Relaxed structures: P213 PtAl(111) on R-3m Al4C3(0001)

1 cell of PtAl(111) on 4 of Al4C3(0001), with [01-1] along [1-210]; the film is strained by −3.3% and −3.3% in the plane and +3.4% along its normal. The learned potential PET-MAD placed the film on the substrate, for up to three pairs of terminations. DFT then relaxed up to 6 Å on each side of the interface, with the rest of the substrate held and the rest of the film rigid, and the same atoms of each slab alone.

The interface (68 Al, 36 C and 20 Pt atoms), relaxed in r2SCAN+rVV10:
124
Lattice="6.6608 0 0 -3.3304 5.7685 0 0 0 51.2" pbc="T T F"
Al -0.002 1.918 6.545
Al 3.329 1.918 6.545
Al -1.667 4.802 6.545
Al 1.663 4.802 6.545
C 1.663 2.879 6.782
C 4.994 2.879 6.782
C -0.002 5.763 6.782
C 3.329 5.763 6.782
Al -1.663 2.881 8.724
Al 1.667 2.881 8.724
Al -3.329 5.765 8.724
Al 0.002 5.765 8.724
C 0 1.919 9.73
C 3.33 1.919 9.73
C -1.665 4.804 9.73
C 1.665 4.804 9.73
Al 1.667 0.957 10.712
Al 4.997 0.957 10.712
Al 0.001 3.841 10.712
Al 3.332 3.841 10.712
C 1.665 0.961 12.621
C 4.996 0.961 12.621
C 0 3.846 12.621
C 3.33 3.846 12.621
Al 0 1.923 12.958
Al 3.33 1.923 12.958
Al -1.665 4.807 12.958
Al 1.665 4.807 12.958
Al 1.665 0.961 14.777
Al 4.996 0.961 14.777
Al 0 3.846 14.777
Al 3.33 3.846 14.777
C 0 1.923 15.114
C 3.33 1.923 15.114
C -1.665 4.807 15.114
C 1.665 4.807 15.114
Al 0 1.923 17.026
Al 3.33 1.923 17.026
Al -1.665 4.807 17.026
Al 1.665 4.807 17.026
C 1.665 0.961 18.017
C 4.996 0.961 18.017
C 0 3.846 18.017
C 3.33 3.846 18.017
Al 0 0 19.008
Al 3.33 0 19.008
Al -1.665 2.884 19.008
Al 1.665 2.884 19.008
C 0 0 20.921
C 3.33 0 20.921
C -1.665 2.884 20.921
C 1.665 2.884 20.921
Al 1.665 0.961 21.258
Al 4.996 0.961 21.258
Al 0 3.846 21.258
Al 3.33 3.846 21.258
Al 0 0 23.076
Al 3.33 0 23.076
Al -1.665 2.884 23.076
Al 1.665 2.884 23.076
C 1.665 0.961 23.414
C 4.996 0.961 23.414
C 0 3.846 23.414
C 3.33 3.846 23.414
Al 4.999 0.946 25.315
Al 1.666 0.983 25.325
Al 0.007 3.83 25.334
Al 3.294 3.856 25.328
C 3.339 0.006 26.305
C -1.652 2.874 26.295
C 3.288 5.766 26.316
C 1.656 2.883 26.355
Al -1.697 4.832 27.241
Al -0.009 1.854 27.345
Al 3.375 1.931 27.267
Al 1.622 4.825 27.405
C -1.745 4.842 29.109
C 3.387 1.953 29.159
C -0.018 1.824 29.282
Al -1.577 2.979 29.442
C 1.526 4.754 29.395
Al 1.668 2.771 29.466
Al 3.146 0.068 29.579
Al 3.307 5.661 29.845
Pt 3.754 2.257 31.335
Al 1.014 4.411 31.381
Pt 0.343 1.983 31.689
Pt 2.449 0.042 32.267
Pt 3.152 4.947 32.434
Al -1.482 3.489 32.986
Al 4.729 0.84 33.159
Al 2.351 2.562 33.259
Pt 0.719 4.262 34.085
Al 0.706 0.541 34.286
Pt 3.007 1.075 35.218
Pt -0.995 2.176 35.159
Pt 3.404 3.95 35.193
Al 1.321 2.775 36.116
Al -0.961 4.553 36.095
Al 1.743 5.631 36.09
Pt 0.7 0.483 37.008
Al 4.031 2.405 37.207
Pt 3.391 0.103 38.096
Pt -0.319 3.003 38.1
Pt 2.358 4.109 38.097
Al 5.694 0.709 39.019
Al 1.73 1.811 39.018
Al -1.995 4.696 39.019
Pt 4.03 2.406 39.907
Al 0.7 4.326 40.113
Pt 2.337 0.268 40.999
Pt 0.066 2.006 41
Pt 3.026 4.941 41.002
Al 4.655 0.871 41.922
Al 2.388 2.63 41.923
Al -1.615 3.715 41.922
Pt 0.7 4.329 42.705
Al 0.7 0.482 43.103
Pt 3.05 1.057 43.986
Pt -0.97 2.229 43.985
Pt 3.352 3.929 43.985
Al 1.317 2.666 44.718
Al -1.05 4.629 44.711
Al 1.831 5.695 44.713

The strained slab of P213 PtAl(111) alone (20 Al and 20 Pt atoms), relaxed in r2SCAN+rVV10:
40
Lattice="6.6608 0 0 -3.3304 5.7685 0 0 0 26.88" pbc="T T F"
Pt 4.009 2.395 6.77
Al 0.677 4.317 6.864
Pt 2.314 0.214 7.607
Pt 0.079 2.02 7.618
Pt 2.967 4.951 7.598
Al 4.643 0.817 8.523
Al 2.331 2.628 8.523
Al -1.615 3.732 8.526
Pt 0.671 4.306 9.527
Al 0.67 0.467 9.636
Pt 2.977 1.083 10.532
Pt -1.018 2.155 10.528
Pt 3.383 3.929 10.531
Al 1.297 2.752 11.484
Al -0.992 4.548 11.485
Al 1.713 5.633 11.479
Pt 0.675 0.468 12.371
Al 4.006 2.39 12.57
Pt 3.367 0.088 13.458
Pt -0.343 2.988 13.462
Pt 2.334 4.094 13.46
Al 5.67 0.694 14.381
Al 1.706 1.796 14.38
Al -2.019 4.681 14.382
Pt 4.006 2.391 15.27
Al 0.676 4.311 15.475
Pt 2.313 0.253 16.361
Pt 0.042 1.991 16.362
Pt 3.002 4.926 16.365
Al 4.631 0.856 17.285
Al 2.363 2.615 17.285
Al -1.639 3.7 17.284
Pt 0.676 4.314 18.067
Al 0.676 0.467 18.465
Pt 3.026 1.042 19.348
Pt -0.994 2.215 19.348
Pt 3.328 3.914 19.348
Al 1.293 2.651 20.08
Al -1.074 4.614 20.074
Al 1.806 5.68 20.076

The interface (68 Al, 36 C and 20 Pt atoms), relaxed in r2SCAN+rVV10:
124
Lattice="6.6608 0 0 -3.3304 5.7685 0 0 0 51.84" pbc="T T F"
Al -0.002 1.918 6.62
Al 3.329 1.918 6.62
Al -1.667 4.802 6.62
Al 1.663 4.802 6.62
C 1.663 2.879 6.857
C 4.994 2.879 6.857
C -0.002 5.763 6.857
C 3.329 5.763 6.857
Al -1.663 2.881 8.799
Al 1.667 2.881 8.799
Al -3.329 5.765 8.799
Al 0.002 5.765 8.799
C 0 1.919 9.806
C 3.33 1.919 9.806
C -1.665 4.804 9.806
C 1.665 4.804 9.806
Al 1.667 0.957 10.787
Al 4.997 0.957 10.787
Al 0.001 3.841 10.787
Al 3.332 3.841 10.787
C 1.665 0.961 12.696
C 4.996 0.961 12.696
C 0 3.846 12.696
C 3.33 3.846 12.696
Al 0 1.923 13.034
Al 3.33 1.923 13.034
Al -1.665 4.807 13.034
Al 1.665 4.807 13.034
Al 1.665 0.961 14.852
Al 4.996 0.961 14.852
Al 0 3.846 14.852
Al 3.33 3.846 14.852
C 0 1.923 15.189
C 3.33 1.923 15.189
C -1.665 4.807 15.189
C 1.665 4.807 15.189
Al 0 1.923 17.102
Al 3.33 1.923 17.102
Al -1.665 4.807 17.102
Al 1.665 4.807 17.102
C 1.665 0.961 18.093
C 4.996 0.961 18.093
C 0 3.846 18.093
C 3.33 3.846 18.093
Al 0 0 19.084
Al 3.33 0 19.084
Al -1.665 2.884 19.084
Al 1.665 2.884 19.084
C 0 0 20.996
C 3.33 0 20.996
C -1.665 2.884 20.996
C 1.665 2.884 20.996
Al 1.665 0.961 21.333
Al 4.996 0.961 21.333
Al 0 3.846 21.333
Al 3.33 3.846 21.333
Al 0 0 23.152
Al 3.33 0 23.152
Al -1.665 2.884 23.152
Al 1.665 2.884 23.152
C 1.665 0.961 23.489
C 4.996 0.961 23.489
C 0 3.846 23.489
C 3.33 3.846 23.489
Al 1.667 0.975 25.392
Al 5.001 0.969 25.4
Al 0.002 3.829 25.407
Al 3.339 3.819 25.404
C 0.006 0.015 26.363
C 3.338 0.005 26.374
C 1.673 2.856 26.41
C 4.998 2.867 26.416
Al -1.668 4.838 27.33
Al 1.691 4.795 27.349
Al 0.017 1.912 27.434
Al 3.326 1.885 27.441
C -1.685 4.837 29.22
C 1.715 4.795 29.235
C 0.039 1.923 29.396
C 3.375 1.878 29.401
Al -1.609 2.967 29.544
Al 0.021 5.613 29.649
Al 3.334 5.748 29.631
Al 1.679 2.942 29.793
Al 3.636 1.749 31.38
Pt -0.548 2.303 31.845
Pt -0.239 5.2 32.21
Pt 2.051 3.439 32.311
Al 5.439 0.088 32.948
Al 1.411 1.065 33.016
Al -2.27 3.943 32.999
Pt 3.738 1.677 34.049
Al 0.333 3.547 34.154
Pt -0.231 1.262 35.039
Pt 2.663 4.194 35.077
Pt -1.321 5.243 35.073
Al 4.326 0.088 35.981
Al 2.045 1.89 35.973
Al 4.732 2.965 35.995
Pt 0.365 3.559 36.888
Al -2.964 5.498 37.08
Pt 2.678 0.327 37.972
Pt 5.355 1.433 37.97
Pt 3.058 3.196 37.968
Al 1.002 2.02 38.892
Al -1.3 3.802 38.891
Al 1.397 4.904 38.891
Pt -2.964 5.498 39.789
Al 3.697 1.652 39.988
Pt -0.648 2.263 40.872
Pt 2.01 3.354 40.869
Pt -0.265 5.109 40.87
Al 1.391 1.037 41.795
Al 4.315 3.956 41.794
Al 2.05 5.733 41.795
Pt 3.696 1.653 42.631
Al 0.366 3.574 42.862
Pt -0.321 1.218 43.801
Pt 2.752 4.159 43.801
Pt -1.331 5.35 43.802
Al 4.338 0.074 44.7
Al 2.008 1.892 44.693
Al 4.745 2.999 44.7
Pt 0.368 3.574 45.293

The strained slab of P213 PtAl(111) alone (20 Al and 20 Pt atoms), relaxed in r2SCAN+rVV10:
40
Lattice="6.6608 0 0 -3.3304 5.7685 0 0 0 26.88" pbc="T T F"
Al 3.714 1.638 6.513
Pt -0.641 2.27 7.279
Pt 2.008 3.317 7.268
Pt -0.223 5.092 7.274
Al 1.413 0.996 8.032
Al 4.307 3.942 8.034
Al 2.086 5.731 8.028
Pt 3.709 1.627 9.135
Al 0.38 3.562 9.27
Pt -0.235 1.247 10.118
Pt 2.69 4.184 10.117
Pt -1.319 5.247 10.113
Al 4.339 0.076 11.069
Al 2.049 1.869 11.069
Al 4.745 2.957 11.063
Pt 0.381 3.557 11.952
Al -2.946 5.481 12.154
Pt 2.695 0.31 13.046
Pt 5.372 1.416 13.044
Pt 3.075 3.179 13.042
Al 1.019 2.003 13.966
Al -1.283 3.785 13.965
Al 1.414 4.887 13.965
Pt -2.947 5.482 14.863
Al 3.715 1.635 15.062
Pt -0.631 2.246 15.946
Pt 2.027 3.337 15.943
Pt -0.248 5.092 15.944
Al 1.409 1.021 16.869
Al 4.332 3.94 16.868
Al 2.067 5.716 16.869
Pt 3.714 1.637 17.705
Al 0.383 3.558 17.936
Pt -0.304 1.201 18.875
Pt 2.769 4.142 18.875
Pt -1.313 5.333 18.876
Al 4.355 0.057 19.774
Al 2.025 1.875 19.767
Al 4.762 2.982 19.774
Pt 0.386 3.558 20.367

The interface (68 Al, 36 C and 20 Pt atoms), relaxed in r2SCAN+rVV10:
124
Lattice="6.6608 0 0 -3.3304 5.7685 0 0 0 51.84" pbc="T T F"
Al -0.002 1.918 6.732
Al 3.329 1.918 6.732
Al -1.667 4.802 6.732
Al 1.663 4.802 6.732
C 1.663 2.879 6.969
C 4.994 2.879 6.969
C -0.002 5.763 6.969
C 3.329 5.763 6.969
Al -1.663 2.881 8.911
Al 1.667 2.881 8.911
Al -3.329 5.765 8.911
Al 0.002 5.765 8.911
C 0 1.919 9.918
C 3.33 1.919 9.918
C -1.665 4.804 9.918
C 1.665 4.804 9.918
Al 1.667 0.957 10.899
Al 4.997 0.957 10.899
Al 0.001 3.841 10.899
Al 3.332 3.841 10.899
C 1.665 0.961 12.808
C 4.996 0.961 12.808
C 0 3.846 12.808
C 3.33 3.846 12.808
Al 0 1.923 13.145
Al 3.33 1.923 13.145
Al -1.665 4.807 13.145
Al 1.665 4.807 13.145
Al 1.665 0.961 14.964
Al 4.996 0.961 14.964
Al 0 3.846 14.964
Al 3.33 3.846 14.964
C 0 1.923 15.301
C 3.33 1.923 15.301
C -1.665 4.807 15.301
C 1.665 4.807 15.301
Al 0 1.923 17.213
Al 3.33 1.923 17.213
Al -1.665 4.807 17.213
Al 1.665 4.807 17.213
C 1.665 0.961 18.204
C 4.996 0.961 18.204
C 0 3.846 18.204
C 3.33 3.846 18.204
Al 0 0 19.195
Al 3.33 0 19.195
Al -1.665 2.884 19.195
Al 1.665 2.884 19.195
C 0 0 21.108
C 3.33 0 21.108
C -1.665 2.884 21.108
C 1.665 2.884 21.108
Al 1.665 0.961 21.445
Al 4.996 0.961 21.445
Al 0 3.846 21.445
Al 3.33 3.846 21.445
Al 0 0 23.263
Al 3.33 0 23.263
Al -1.665 2.884 23.263
Al 1.665 2.884 23.263
C 1.665 0.961 23.601
C 4.996 0.961 23.601
C 0 3.846 23.601
C 3.33 3.846 23.601
Al 1.666 0.964 25.511
Al 4.976 0.987 25.513
Al -0.01 3.82 25.512
Al 3.361 3.853 25.512
C 3.321 0.03 26.493
C -1.665 2.887 26.534
C 1.647 2.866 26.493
C -3.302 5.766 26.493
Al 1.665 4.811 27.391
Al -0.03 1.873 27.537
Al 3.299 1.981 27.539
Al -1.602 4.811 27.537
C 1.666 4.812 29.248
C -0.045 1.871 29.472
C 3.305 1.997 29.476
C -1.591 4.802 29.472
Al 3.44 0.052 29.679
Al 1.572 2.961 29.68
Al 3.317 5.657 29.674
Al -1.664 2.89 29.872
Pt -0.047 1.233 31.753
Pt 2.751 2.323 31.761
Pt -1.042 5.113 31.751
Al 4.376 0.579 32.578
Al 0.646 3.513 32.577
Al 3.303 4.583 32.581
Pt -1.664 2.887 33.512
Al 1.666 0.962 33.691
Pt 6.014 0.354 34.575
Pt 2.296 3.271 34.574
Pt 0.018 5.032 34.57
Al 3.964 1.575 35.505
Al -0.018 2.648 35.508
Al -2.283 4.431 35.509
Pt 1.664 0.963 36.383
Al 1.661 4.806 36.597
Pt 5.632 1.338 37.493
Pt 3.336 3.104 37.495
Pt -0.651 4.209 37.492
Al 3.328 0.733 38.414
Al 1.025 2.518 38.414
Al -2.697 5.402 38.415
Pt 1.663 4.807 39.312
Al 4.993 2.884 39.511
Pt 0.017 1.182 40.401
Pt 2.674 2.278 40.401
Pt -1.034 5.194 40.4
Al 4.367 0.586 41.303
Al 0.636 3.494 41.304
Al 3.314 4.576 41.303
Pt 4.994 2.885 42.145
Al 1.661 0.961 42.41
Pt 5.955 0.396 43.318
Pt 2.355 3.298 43.324
Pt 0.01 4.965 43.325
Al 3.946 1.605 44.262
Al -0.034 2.621 44.257
Al -2.253 4.434 44.254
Pt 1.659 0.961 44.881
Al 1.667 4.816 45.213

The strained slab of P213 PtAl(111) alone (20 Al and 20 Pt atoms), relaxed in r2SCAN+rVV10:
40
Lattice="6.6608 0 0 -3.3304 5.7685 0 0 0 26.88" pbc="T T F"
Pt 0.074 1.139 6.785
Pt 2.603 2.265 6.773
Pt -1.012 5.28 6.776
Al 4.422 0.616 7.372
Al 0.596 3.538 7.376
Al 3.31 4.531 7.373
Pt -1.666 2.893 8.319
Al 1.671 0.973 8.677
Pt 5.996 0.352 9.529
Pt 2.299 3.306 9.52
Pt 0.042 5.033 9.525
Al 3.97 1.6 10.384
Al -0.021 2.655 10.379
Al -2.271 4.435 10.383
Pt 1.669 0.975 11.305
Al 1.667 4.816 11.519
Pt 5.638 1.348 12.393
Pt 3.341 3.114 12.395
Pt -0.645 4.219 12.391
Al 3.334 0.743 13.314
Al 1.031 2.527 13.314
Al -2.692 5.411 13.315
Pt 1.668 4.817 14.212
Al -1.662 2.893 14.411
Pt 0.022 1.192 15.301
Pt 2.68 2.288 15.301
Pt -1.029 5.204 15.299
Al 4.372 0.596 16.202
Al 0.641 3.504 16.204
Al 3.32 4.586 16.203
Pt -1.661 2.895 17.044
Al 1.667 0.971 17.31
Pt 5.96 0.406 18.217
Pt 2.361 3.308 18.224
Pt 0.016 4.975 18.224
Al 3.951 1.615 19.162
Al -0.029 2.631 19.157
Al -2.248 4.444 19.154
Pt 1.664 0.971 19.781
Al 1.672 4.826 20.113
